Relaxed surfaces of OsCoO4 (C2/m)

Miller indices refer to the conventional cell with roughly a = 8.8 Å, b = 5.6 Å, c = 4.6 Å, beta = 91.8°. A slab's termination, or an adsorbate's site, needn't be the most stable one. Unless it was free, the lattice is the bulk crystal's, which may come from another functional.

A (20-1) slab with O added as an adsorbate (Co12O49Os12, net moment 1.7 μB), relaxed in r2SCAN with the first 46 atoms held:
73
Lattice="5.6496 0 0 0 12.5128 0 0 0 23.7399" pbc="T T F"
O 0 3.09 5.648
O 2.825 9.347 5.648
O 2.825 3.112 5.958
O 0 9.369 5.958
O 1.379 1.182 7.076
O 4.27 1.182 7.076
Os 1.285 3.075 7.104
Os 4.365 3.075 7.104
O 1.332 4.986 7.123
O 4.318 4.986 7.123
O 1.446 7.438 7.076
O 4.204 7.438 7.076
Os 1.54 9.331 7.104
Os 4.109 9.331 7.104
O 1.493 11.242 7.123
O 4.156 11.242 7.123
Co 0 6.253 7.198
Co 2.825 12.51 7.198
Co 2.825 6.154 7.46
Co 0 12.41 7.46
O 2.825 3.105 8.346
O 0 9.362 8.346
O 0 3.024 8.577
O 2.825 9.28 8.577
O 2.825 0.058 9.145
O 0 6.314 9.145
O 2.825 6.249 9.391
O 0 12.505 9.391
Os 1.553 0 10.62
Os 4.097 0 10.62
Co 2.825 3.167 10.553
O 1.357 4.359 10.588
O 4.293 4.359 10.588
Os 1.272 6.256 10.62
Os 4.378 6.256 10.62
Co 0 9.423 10.553
O 1.468 10.615 10.588
O 4.182 10.615 10.588
O 1.468 1.898 10.652
O 4.182 1.898 10.652
Co 0 3.089 10.687
O 1.357 8.154 10.652
O 4.293 8.154 10.652
Co 2.825 9.346 10.687
O 0 0.007 11.849
O 2.825 6.264 11.849
O 0 6.203 12.094
O 2.825 12.456 12.118
O 2.825 3.272 12.609
O 0 9.382 12.615
O 0 3.216 12.829
O 2.825 9.372 12.826
Co 0 0.076 13.834
Co 2.825 6.346 13.791
O 1.413 1.284 13.939
O 4.236 1.284 13.939
Co 0 6.248 14.049
O 1.298 11.304 13.984
O 4.352 11.304 13.984
Os 1.538 3.165 14.08
Os 4.112 3.165 14.08
O 1.336 7.518 14.118
O 4.314 7.518 14.118
Os 1.285 9.421 14.083
Os 4.365 9.421 14.083
Co 2.825 12.505 14.122
O 1.45 5.061 14.156
O 4.2 5.061 14.156
O 0 3.129 15.231
O 2.825 9.476 15.233
O 2.825 3.074 15.532
O 0 9.445 15.54
O 2.825 12.501 15.726

A (20-1) slab with O2H added as an adsorbate (Co12HO50Os12, net moment 0.5 μB), relaxed in r2SCAN with the first 46 atoms held:
75
Lattice="5.6496 0 0 0 12.5128 0 0 0 23.7399" pbc="T T F"
O 0 3.09 5.648
O 2.825 9.347 5.648
O 2.825 3.112 5.958
O 0 9.369 5.958
O 1.379 1.182 7.076
O 4.27 1.182 7.076
Os 1.285 3.075 7.104
Os 4.365 3.075 7.104
O 1.332 4.986 7.123
O 4.318 4.986 7.123
O 1.446 7.438 7.076
O 4.204 7.438 7.076
Os 1.54 9.331 7.104
Os 4.109 9.331 7.104
O 1.493 11.242 7.123
O 4.156 11.242 7.123
Co 0 6.253 7.198
Co 2.825 12.51 7.198
Co 2.825 6.154 7.46
Co 0 12.41 7.46
O 2.825 3.105 8.346
O 0 9.362 8.346
O 0 3.024 8.577
O 2.825 9.28 8.577
O 2.825 0.058 9.145
O 0 6.314 9.145
O 2.825 6.249 9.391
O 0 12.505 9.391
Os 1.553 0 10.62
Os 4.097 0 10.62
Co 2.825 3.167 10.553
O 1.357 4.359 10.588
O 4.293 4.359 10.588
Os 1.272 6.256 10.62
Os 4.378 6.256 10.62
Co 0 9.423 10.553
O 1.468 10.615 10.588
O 4.182 10.615 10.588
O 1.468 1.898 10.652
O 4.182 1.898 10.652
Co 0 3.089 10.687
O 1.357 8.154 10.652
O 4.293 8.154 10.652
Co 2.825 9.346 10.687
O 0 0.007 11.849
O 2.825 6.264 11.849
O 5.645 6.184 12.105
O 2.826 12.454 12.097
O 2.825 3.185 12.644
O 5.642 9.575 12.607
O 2.832 9.466 12.838
O 5.643 3.127 12.868
Co 0 0.103 13.791
Co 2.826 6.362 13.774
O 4.313 7.544 13.949
O 1.339 7.553 13.911
Co 2.829 0.008 14.042
O 1.462 5.07 14.046
O 1.495 1.273 14.124
O 4.162 1.273 14.134
Os 1.532 3.185 14.111
Os 4.107 3.19 14.118
O 4.192 5.074 14.073
Co 0.015 6.267 14.059
Os 1.287 9.443 14.071
Os 4.372 9.436 14.086
O 1.38 11.332 14.176
O 4.275 11.33 14.194
O 2.823 9.354 15.235
O 0.003 3.18 15.255
O 0.02 9.339 15.54
O 2.825 3.199 15.568
O 5.623 6.316 15.852
O 1.229 6.573 16.407
H 1.134 7.501 16.687

A (20-1) slab with O2H added as an adsorbate (Co12HO50Os12, net moment 1.2 μB), relaxed in r2SCAN with the first 46 atoms held:
75
Lattice="5.6496 0 0 0 12.5128 0 0 0 23.7399" pbc="T T F"
O 0 3.09 5.648
O 2.825 9.347 5.648
O 2.825 3.112 5.958
O 0 9.369 5.958
O 1.379 1.182 7.076
O 4.27 1.182 7.076
Os 1.285 3.075 7.104
Os 4.365 3.075 7.104
O 1.332 4.986 7.123
O 4.318 4.986 7.123
O 1.446 7.438 7.076
O 4.204 7.438 7.076
Os 1.54 9.331 7.104
Os 4.109 9.331 7.104
O 1.493 11.242 7.123
O 4.156 11.242 7.123
Co 0 6.253 7.198
Co 2.825 12.51 7.198
Co 2.825 6.154 7.46
Co 0 12.41 7.46
O 2.825 3.105 8.346
O 0 9.362 8.346
O 0 3.024 8.577
O 2.825 9.28 8.577
O 2.825 0.058 9.145
O 0 6.314 9.145
O 2.825 6.249 9.391
O 0 12.505 9.391
Os 1.553 0 10.62
Os 4.097 0 10.62
Co 2.825 3.167 10.553
O 1.357 4.359 10.588
O 4.293 4.359 10.588
Os 1.272 6.256 10.62
Os 4.378 6.256 10.62
Co 0 9.423 10.553
O 1.468 10.615 10.588
O 4.182 10.615 10.588
O 1.468 1.898 10.652
O 4.182 1.898 10.652
Co 0 3.089 10.687
O 1.357 8.154 10.652
O 4.293 8.154 10.652
Co 2.825 9.346 10.687
O 0 0.007 11.849
O 2.825 6.264 11.849
O 0.002 6.201 12.093
O 2.82 12.435 12.099
O 2.82 3.33 12.497
O 0.005 9.434 12.652
O 0.008 3.208 12.774
O 2.824 9.386 12.877
Co 0.001 0.092 13.776
Co 2.826 6.361 13.794
O 1.482 1.279 13.898
O 4.17 1.289 13.857
Co 2.839 0.014 14.039
Os 1.544 3.175 14.005
Os 4.115 3.182 13.99
Co 0.004 6.263 14.031
O 4.291 11.331 14.044
O 1.453 5.071 14.14
O 4.203 5.073 14.122
O 1.34 7.525 14.143
O 4.314 7.523 14.138
Os 1.289 9.444 14.123
Os 4.365 9.443 14.121
O 1.364 11.336 14.079
O 5.647 3.099 15.173
O 2.827 9.441 15.262
O 2.845 3.08 15.454
O 5.647 9.457 15.574
O 2.808 0.083 15.835
O 4.064 0.373 16.375
H 3.972 1.318 16.595
